Relaxed structures: amorphous Zn51Al20Si19Sn10 oxide

A learned potential made each cell by melting and quenching, and DFT then relaxed it at 0 K.

A cell of the glass, with its volume free (Al8O57Si8Sn4Zn21), relaxed in r2SCAN+rVV10:
98
Lattice="10.6106 0 0 0 10.6106 0 0 0 10.6106" pbc="T T T"
Zn 5.3 7.623 0.083
O 4.531 1.385 0.287
Zn 6.42 1.5 0.301
Al 9.091 7.356 0.418
O 7.224 7.27 0.488
Zn 0.658 2.891 0.687
Sn 8.307 4.114 0.748
Zn 1.917 7.761 0.726
O 3.502 6.729 0.821
O 9.945 0.348 0.926
O 4.701 9.26 0.902
O 1.92 1.528 1.023
Al 1.098 10.589 1.031
O 0.172 7.066 1.283
O 7.224 0.005 1.531
Al 3.573 1.786 1.689
O 7.247 2.725 1.65
O 10.036 3.505 2.029
O 8.97 8.756 1.953
Si 8.776 10.374 1.992
Sn 3.691 5.29 2.14
Zn 10.608 5.33 2.112
Al 7.011 6.631 2.098
O 4.048 3.368 2.238
O 5.728 5.44 2.247
O 8.494 5.694 2.195
O 1.629 9.673 2.394
Sn 5.566 9.867 2.551
Zn 5.979 3.524 2.843
O 1.78 5.069 2.757
O 4.225 0.749 2.975
Zn 10.219 7.852 3.032
O 6.378 7.972 3.102
O 9.147 0.53 3.38
Zn 10.312 2.242 3.499
O 3.884 8.611 3.571
Si 2.339 9.107 3.705
O 1.527 1.848 3.861
O 1.348 7.824 4.023
O 3.901 5.764 4.213
O 6.367 10.507 4.313
Zn 1.971 5.79 4.479
Sn 5.151 7.238 4.499
Zn 7.796 1.343 4.624
O 6.2 2.81 4.628
O 9.195 7.327 4.653
Zn 4.883 1.325 4.777
O 6.735 5.963 4.988
O 2.219 10.07 4.99
O 9.291 2.663 5.111
Si 1.89 1.059 5.19
Si 8.203 6.448 5.57
Zn 0.259 7.947 5.647
O 3.241 1.652 5.928
Zn 6.255 4.13 5.999
O 8.947 5.096 6.02
O 1.144 6.24 6.045
Zn 6.481 9.753 6.124
O 0.607 1.006 6.215
O 5.205 8.224 6.211
Si 9.119 3.544 6.442
O 8.134 0.4 6.615
O 5.561 0.729 6.797
Al 9.849 0.084 6.947
O 7.822 7.28 6.941
O 10.214 8.997 7.006
O 7.704 3.064 7.108
Al 4.033 1.453 7.593
O 10.299 3.548 7.593
O 5.694 5.035 7.624
Si 1.535 6.394 7.602
Al 6.928 1.529 7.679
Zn 6.038 6.936 7.718
Zn 3.768 8.784 7.738
Zn 0.944 2.001 7.926
O 2.631 5.248 7.903
O 2.025 7.897 7.948
O 5.372 2.579 8.247
Zn 9.237 7.555 8.156
O 2.702 2.606 8.343
O 3.417 10.581 8.313
O 0.127 6.124 8.361
O 10.467 0.522 8.581
O 5.037 7.944 8.881
Zn 0.665 9.198 8.891
Si 2.735 4.09 9.029
Si 5.577 4.053 8.954
Al 10.291 4.572 9.181
O 7.37 1.052 9.301
O 9.607 8.435 9.742
Zn 9.154 1.121 9.842
O 4.155 4.324 9.771
O 1.375 4.217 9.936
O 6.79 4.173 9.962
O 9.62 3.06 10.086
Zn 3.809 10.333 10.17
O 9.248 5.573 10.276
O 1.802 9.506 10.44

A cell of the glass, with its volume free (Al8O57Si8Sn4Zn21), relaxed in r2SCAN+rVV10:
98
Lattice="10.6862 0 0 0 10.6862 0 0 0 10.6862" pbc="T T T"
O 4.279 0.251 0.04
Sn 8.071 9.388 0.396
Si 7.831 3.689 0.627
O 6.225 7.521 0.662
O 6.652 10.63 1.015
Zn 2.738 5.765 1.143
O 1.614 4.047 1.33
O 9.564 10.365 1.263
O 4.42 4.583 1.356
Si 5.107 10.666 1.411
O 8.368 2.454 1.464
Zn 8.173 6.701 1.54
Zn 0.498 0.545 1.556
O 7.401 4.956 1.574
O 2.09 10.198 1.699
O 10.112 6.177 1.752
O 4.604 9.223 2.128
O 7.937 8.475 2.233
O 2.277 7.157 2.411
O 4.77 1.179 2.472
Al 2.837 8.843 2.502
Zn 6.054 7.983 2.622
O 0.143 2.209 2.704
Zn 4.546 3.128 2.703
Si 1.26 3.406 2.781
Al 9.058 2.186 3.009
Zn 9.273 9.597 3.07
O 2.633 2.737 3.389
Zn 6.94 4.886 3.414
Sn 0.526 6.667 3.431
O 0.134 8.637 3.585
Zn 3.397 0.615 3.721
O 0.675 4.59 3.775
O 8.926 0.727 4
O 8.393 3.476 4.02
O 6.767 6.756 4.007
O 2.901 9.466 4.144
O 5.546 3.827 4.189
O 9.508 6.476 4.932
O 8.065 9.221 4.88
Zn 9.673 4.498 4.985
Al 7.976 7.462 5.122
Zn 1.069 9.026 5.135
O 1.624 6.964 5.208
Si 8.106 0.109 5.292
O 6.675 0.97 5.281
Zn 6.955 2.91 5.324
Zn 3.046 3.133 5.302
O 3.843 1.337 5.455
Zn 5.387 5.182 5.824
Zn 3.575 8.712 5.805
O 1.366 2.523 6.207
O 3.606 4.624 6.178
O 4.499 6.98 6.175
O 5.32 9.429 6.41
Al 2.697 6.084 6.455
O 6.9 4.311 6.628
O 2.024 9.718 6.603
O 8.727 0.363 6.735
Sn 5.226 0.664 6.741
O 9.702 3.642 6.731
Zn 0.041 6.678 6.782
O 7.386 7.383 6.793
Zn 2.247 0.973 6.933
O 1.177 5.075 6.964
Si 0.588 3.595 7.132
Al 5.727 7.871 7.13
O 10.32 8.486 7.3
Zn 8.312 4.709 7.778
O 2.436 7.202 7.775
Al 0.933 9.411 7.968
O 3.774 0.874 8.096
O 0.618 0.455 8.194
O 6.483 1.282 8.205
O 9.528 6.073 8.345
Zn 8.643 8.005 8.278
Al 8.125 0.619 8.35
O 0.711 3.079 8.725
O 5.532 7.956 8.828
O 8.035 9.724 9.123
Si 0.113 1.581 9.222
O 9.215 1.587 9.322
Zn 4.988 1.557 9.488
Al 2.299 7.361 9.456
O 1.602 8.983 9.547
O 5.462 5.509 9.743
O 3.939 3.257 9.835
Si 5.261 7.096 10.139
O 8.872 4.323 10.216
O 1.356 6.051 10.194
Zn 2.105 3.188 10.346
Sn 10.08 5.958 10.328
O 8.87 7.574 10.407
Zn 2.475 10.422 10.449
O 1.105 1.43 10.539
O 6.379 3.225 10.633
Si 5.046 4.194 10.581
O 3.669 7.205 10.567

A cell of the glass, with its volume free (Al8O57Si8Sn4Zn21), relaxed in r2SCAN+rVV10:
98
Lattice="10.7417 0 0 0 10.7417 0 0 0 10.7417" pbc="T T T"
Si 3.59 4.947 0.109
O 6.921 5.888 0.12
Zn 3.942 7.778 0.111
Zn 1.657 9.841 0.087
O 1.833 7.751 0.165
Zn 4.894 0.044 0.389
O 4.411 3.644 0.528
O 10.084 2.255 0.554
O 7.471 2.937 0.877
Zn 0.665 3.598 0.922
O 9.328 7.665 0.866
Zn 8.775 9.438 1.021
Zn 6.166 4.413 1.09
O 3.923 6.121 1.235
Zn 3.48 2.116 1.315
O 4.313 9.225 1.304
O 10.054 5.08 1.369
Zn 0.419 7.774 1.571
O 7.867 0.193 1.811
O 5.232 1.372 1.762
Al 6.891 1.665 1.96
O 1.429 9.561 1.977
O 2.013 2.98 2.127
Al 3.144 9.297 2.536
O 5.684 5.064 2.854
Si 10.174 5.307 2.989
Al 4.229 6.184 3.033
O 9.856 9.625 3.046
O 0.261 6.743 3.214
O 3.12 7.683 3.183
Sn 8.964 0.605 3.478
O 7.732 2.194 3.484
Al 0.865 10.228 3.579
O 2.781 10.679 3.622
O 0.403 4.213 3.745
Al 2.151 3.599 3.762
O 8.767 5.175 3.784
O 3.858 2.386 3.892
O 2.978 5.228 3.987
O 0.082 1.036 4.141
Zn 5.272 3.607 4.052
Zn 7.099 6.108 4.157
O 5.311 10.698 4.276
Si 3.964 0.792 4.419
O 5.281 7.029 4.401
Sn 1.876 7.115 4.643
O 0.948 8.92 4.777
Zn 6.56 9.38 4.814
Zn 8.195 3.475 4.941
O 7.899 7.832 4.917
Zn 9.759 8.437 4.873
O 8.138 10.617 5.188
O 6.505 4.405 5.298
O 1.77 3.015 5.56
Zn 0.224 4.589 5.742
O 3.414 0.977 5.938
Zn 0.102 1.911 5.946
O 0.611 6.35 5.927
Si 4.889 7.382 5.949
O 3.328 7.813 5.987
O 9.616 3.493 6.346
O 7.465 2.119 6.522
O 5.859 8.584 6.538
Si 8.212 0.717 6.602
Si 2.974 2.413 6.58
O 4.174 3.454 6.583
Al 5.579 4.393 6.788
O 5.207 6.136 6.944
Zn 7.918 7.855 6.952
O 9.73 8.585 6.981
O 9.784 0.766 7.055
Zn 0.163 7.225 7.602
O 7.501 10.514 7.759
Zn 8.25 3.469 7.863
Zn 2.995 8.548 7.917
O 2.296 2.061 7.992
O 6.535 4.347 8.23
Zn 10.28 9.964 8.243
O 3.761 10.223 8.211
O 1.985 7.074 8.273
Zn 5.552 9.588 8.311
O 7.828 6.916 8.616
Al 2.612 0.606 8.904
Sn 5.983 6.185 9.031
O 1.2 10.282 9.051
O 10.53 6.306 9.324
O 5.035 7.954 9.278
Si 7.779 0.163 9.369
O 8.174 1.744 9.425
O 4.148 5.49 9.448
O 8.925 4.129 9.69
Al 1.466 6.425 9.793
O 9.023 10.016 9.862
O 6.347 10.528 9.958
Sn 8.882 6.115 10.382
O 3.034 0.721 10.635
Si 8.756 2.781 10.596
O 1.955 4.891 10.613

A cell of the glass, with its volume free (Al8O57Si8Sn4Zn21), relaxed in r2SCAN+rVV10:
98
Lattice="10.7628 0 0 0 10.7628 0 0 0 10.7628" pbc="T T T"
Zn 2.689 8.024 0.357
O 8.708 2.973 0.487
Si 2.624 4.862 0.569
Sn 9.242 0.863 0.849
Sn 6.721 2.958 0.919
O 0.271 1.726 1.009
O 3.99 4.314 1.307
Al 3.147 0.086 1.431
O 2 9.55 1.508
O 2.752 1.779 1.556
O 6.74 4.841 1.593
Zn 10.481 5.272 1.699
O 7.455 1.092 1.83
O 1.643 5.251 1.8
Zn 6.292 10.218 1.811
Zn 5.11 5.918 1.905
O 3.659 7.21 1.916
O 9.765 10.1 1.947
Al 3.816 2.918 2.379
Al 0.553 9.515 2.489
O 5.504 2.534 2.576
O 4.398 10.57 2.614
Zn 1.134 1.948 2.789
O 6.349 8.569 2.798
O 0.43 7.829 2.976
Zn 4.331 8.615 3.013
Zn 2.092 6.745 3.084
O 9.985 4.977 3.449
Zn 7.149 5.022 3.549
O 1.149 0.025 3.678
Zn 6.918 1.731 3.688
O 2.701 3.033 3.737
O 10.312 2.294 3.923
O 5.579 6.281 3.862
O 8.018 6.794 4.02
Zn 9.83 7.183 4.063
Si 6.59 7.57 4.071
O 7.948 3.397 4.215
Si 9.563 3.68 4.338
Zn 3.08 10.637 4.432
O 3.316 8.801 4.615
O 2.254 6.136 4.882
Zn 10.692 0.651 4.996
O 7.245 0.463 5.072
Si 3.082 2.966 5.332
O 6.298 8.397 5.439
O 4.379 3.873 5.54
O 3.185 1.342 5.659
O 10.041 4.171 5.842
O 8.967 9.02 5.803
Zn 3.51 7.482 5.853
O 10.538 7.052 5.98
Al 7.35 9.652 5.965
Sn 0.935 5.378 6.069
O 1.828 3.508 6.241
Al 7.261 1.333 6.599
O 0.174 0.877 6.806
Al 4.923 4.813 6.915
Si 9.567 7.986 6.904
O 5.937 2.276 7.079
O 6.666 5.146 7.067
Zn 2.151 0.554 7.166
Zn 10.475 2.787 7.206
O 4.067 6.351 7.165
O 8.604 2.142 7.319
O 7.418 10.537 7.551
O 8.486 7.065 7.675
O 2.141 9.518 7.776
O 1.038 5.305 8.019
O 10.296 8.929 8.014
Zn 9.568 0.412 8.21
Zn 7.144 3.325 8.172
Si 7.413 5.985 8.279
Zn 2.488 4.066 8.417
O 4.388 4.059 8.43
O 5.085 0.06 8.512
O 2.559 1.923 8.504
Zn 4.563 2.067 8.464
Si 0.938 9.33 8.819
O 8.266 4.697 8.963
Zn 4.495 6.714 9.034
O 10.571 2.789 9.167
Al 6.785 0.319 9.305
O 6.381 6.604 9.306
O 0.506 0.008 9.526
Zn 0.79 6.338 9.584
O 4.07 8.467 9.777
Si 4.553 9.98 9.791
O 8.489 0.333 9.858
O 6.306 2.13 9.877
O 1.093 8.169 9.931
Al 9.513 3.962 9.982
Sn 1.388 1.785 10.106
O 2.864 6.073 10.276
O 2.035 3.679 10.407
O 3.424 0.145 10.488
O 10.271 5.378 10.649
O 5.996 10.109 10.646

A cell of the glass, with its volume free (Al8O57Si7Sn5Zn21), relaxed in r2SCAN+rVV10:
98
Lattice="10.7465 0 0 0 10.7465 0 0 0 10.7465" pbc="T T T"
O 10.167 1.657 0.149
O 7.368 2.487 0.229
Al 5.514 5.69 0.158
O 3.81 6.338 0.32
O 6.105 7.518 0.342
O 9.909 4.81 0.531
O 7.175 5.289 0.867
Sn 4.276 8.307 0.94
O 4.806 4.163 0.977
O 9.075 7.813 0.955
Al 3.018 4.766 1.149
Sn 0.012 6.459 1.17
O 2.496 9.613 1.448
Zn 8.105 3.8 1.677
Zn 9.703 1 1.895
O 1.749 5.764 1.942
Zn 7.31 6.894 1.907
O 5.164 9.866 1.922
O 8.144 10.413 2.18
O 0.175 10.145 2.37
Al 6.475 0.056 2.634
O 3.017 3.577 2.61
O 1.75 1.315 2.651
O 8.877 2.473 2.736
Zn 5.016 3.27 2.714
Sn 9.36 8.862 2.715
Si 1.79 10.424 2.676
O 4.245 7.48 2.759
O 6.074 1.697 3.011
O 10.478 7.086 3.109
Si 1.9 2.741 3.451
O 0.59 3.731 3.521
O 7.754 7.766 3.495
Zn 1.328 5.732 3.762
O 8.333 4.883 3.916
Sn 4.41 9.053 3.916
O 2.594 9.911 4.007
O 6.07 10.141 4.325
Sn 9.523 3.251 4.424
O 5.344 3.842 4.529
Zn 9.017 6.599 4.546
O 9.535 9.343 4.639
O 10.359 1.477 4.948
Zn 6.368 1.925 4.925
O 2.383 2.455 4.991
Zn 7.581 9.268 5.099
Zn 6.865 4.718 5.279
O 1.494 6.015 5.588
O 4.474 7.904 5.562
Al 9.951 10.7 5.627
O 7.867 2.95 5.744
Zn 4.006 3.155 5.702
O 10.471 3.777 6.218
Zn 1.009 2.104 6.374
O 9.409 6.216 6.37
Zn 2.856 7.043 6.365
O 7.448 7.926 6.421
O 8.335 10.74 6.42
O 5.183 1.682 6.456
Al 0.217 5.442 6.702
Al 5.793 7.535 6.716
O 0.62 10.586 6.671
O 5.819 5.732 6.766
Zn 8.914 3.1 7.31
O 3.867 3.945 7.434
O 10.516 8.235 7.427
Al 8.872 7.561 7.503
O 2.4 8.666 7.571
Si 0.86 9.345 7.693
Si 5.051 1.055 7.93
Si 4.751 5.199 7.914
O 3.867 10.69 7.9
Si 7.987 10.712 8.01
O 3.645 6.384 8.085
O 5.241 8.468 8.062
O 1.199 2.395 8.304
O 0.774 5.411 8.323
O 6.475 0.413 8.365
Si 3.828 9.145 8.368
O 8.933 1.183 8.571
O 8.338 9.295 8.665
Zn 2.906 3.043 8.928
O 8.217 6.741 8.905
O 9.103 3.667 9.082
O 4.58 2.02 9.166
O 0.819 10.013 9.179
Zn 0.371 1.068 9.342
O 5.587 4.913 9.29
Zn 2.218 6.152 9.434
Zn 0.335 4.055 9.64
O 3.506 8.976 9.947
Al 8.758 2.201 10.022
Zn 8.457 5.275 9.968
Zn 7.748 8.174 10.115
Zn 5.675 2.977 10.362
O 2.241 4.186 10.383
O 0.999 7.313 10.456
Zn 1.537 9.106 10.645

A cell of the glass, with its volume free (Al10O61Si8Sn4Zn22), relaxed in r2SCAN+rVV10:
105
Lattice="10.7452 0 0 0 10.7452 0 0 0 10.7452" pbc="T T T"
O 2.569 0.312 0.159
Al 0.264 9.04 0.218
Zn 8.574 10.428 0.238
O 0.449 4.819 0.261
Al 5.635 0.88 0.352
Zn 3.223 9.139 0.378
O 2.326 3.057 0.647
Si 2.046 4.613 0.599
O 4.548 7.305 0.828
O 1.493 7.915 0.781
Zn 6.042 8.583 0.778
O 7.283 0.962 1.001
Al 2.964 1.612 1.245
O 9.907 2.325 1.205
Al 8.137 2.47 1.248
O 10.275 10.247 1.196
O 7.176 6.406 1.445
O 4.625 1.257 1.778
O 4.837 4.194 1.934
O 2.444 5.3 2.038
O 9.501 7.614 2.204
O 4.014 9.282 2.186
O 7.161 8.839 2.436
Zn 0.245 0.722 2.486
O 8.036 3.676 2.514
Zn 0.554 7.129 2.479
Si 7.973 7.41 2.499
Zn 10.06 3.795 2.577
Zn 6.494 4.881 2.557
Zn 3.464 7.542 2.672
O 2.254 1.12 2.779
Si 3.757 4.764 2.952
Sn 3.92 0.044 3.348
O 10.705 5.405 3.36
Zn 7.632 10.339 3.504
O 1.776 8.084 3.616
O 4.225 6.126 3.744
O 8.364 1.262 3.827
O 0.343 2.664 3.895
O 7.658 6.595 3.904
O 3.132 3.752 4.079
Zn 7.488 2.996 4.348
O 5.661 10.499 4.295
O 0.094 10.69 4.313
Zn 1.28 4.488 4.414
O 6.208 4.421 4.562
Zn 9.561 6.151 4.702
Zn 2.204 2.005 4.786
Al 6.264 6.208 5.135
O 2.875 10.706 5.082
Sn 9.895 1.537 5.21
O 5.399 7.885 5.208
Sn 1.03 9.091 5.151
O 10.01 7.972 5.308
O 7.536 9.316 5.533
Si 5.921 9.383 5.502
O 8.797 3.166 5.721
Zn 3.584 6.849 5.716
Zn 4.639 3.807 5.76
O 1.896 5.742 5.759
O 3.916 2.11 6.114
Al 8.555 8.088 6.275
O 0.84 2.171 6.401
O 7.612 6.539 6.38
O 2.582 8.349 6.358
O 10.165 5.495 6.537
O 5.006 5.601 6.451
Al 3.773 0.438 6.58
O 9.198 0.557 6.795
O 5.216 10.104 6.803
O 0.585 9.679 7.032
Si 0.94 5.708 7.063
Zn 8.708 4.405 7.207
Si 0.683 2.912 7.822
O 1.403 4.358 7.888
Zn 6.413 6.063 7.855
O 8.899 8.641 7.958
Al 1.854 8.687 7.965
Al 9.94 10.214 8.018
Zn 8.383 1.76 8.101
O 7.113 3.259 8.067
O 1.08 6.963 8.104
O 2.997 10.656 8.058
O 9.902 3.195 8.415
Zn 4.837 9.384 8.644
O 5.587 7.558 8.71
O 1.223 1.986 9.057
O 8.187 6.305 9.077
O 3.115 8.262 9.248
Al 1.917 0.419 9.317
O 9.142 0.43 9.302
Si 8.611 7.85 9.398
O 0.78 9.769 9.371
Si 6.322 3.409 9.497
O 5.669 4.929 9.503
Sn 4.269 6.577 9.794
O 5.414 2.157 9.908
Zn 0.843 6.55 10.019
O 2.729 5.41 10.1
O 10.029 7.779 10.173
Zn 10.619 2.947 10.318
O 7.675 8.741 10.358
O 5.218 10.066 10.438
O 7.561 3.524 10.633
Zn 7.682 5.468 10.682
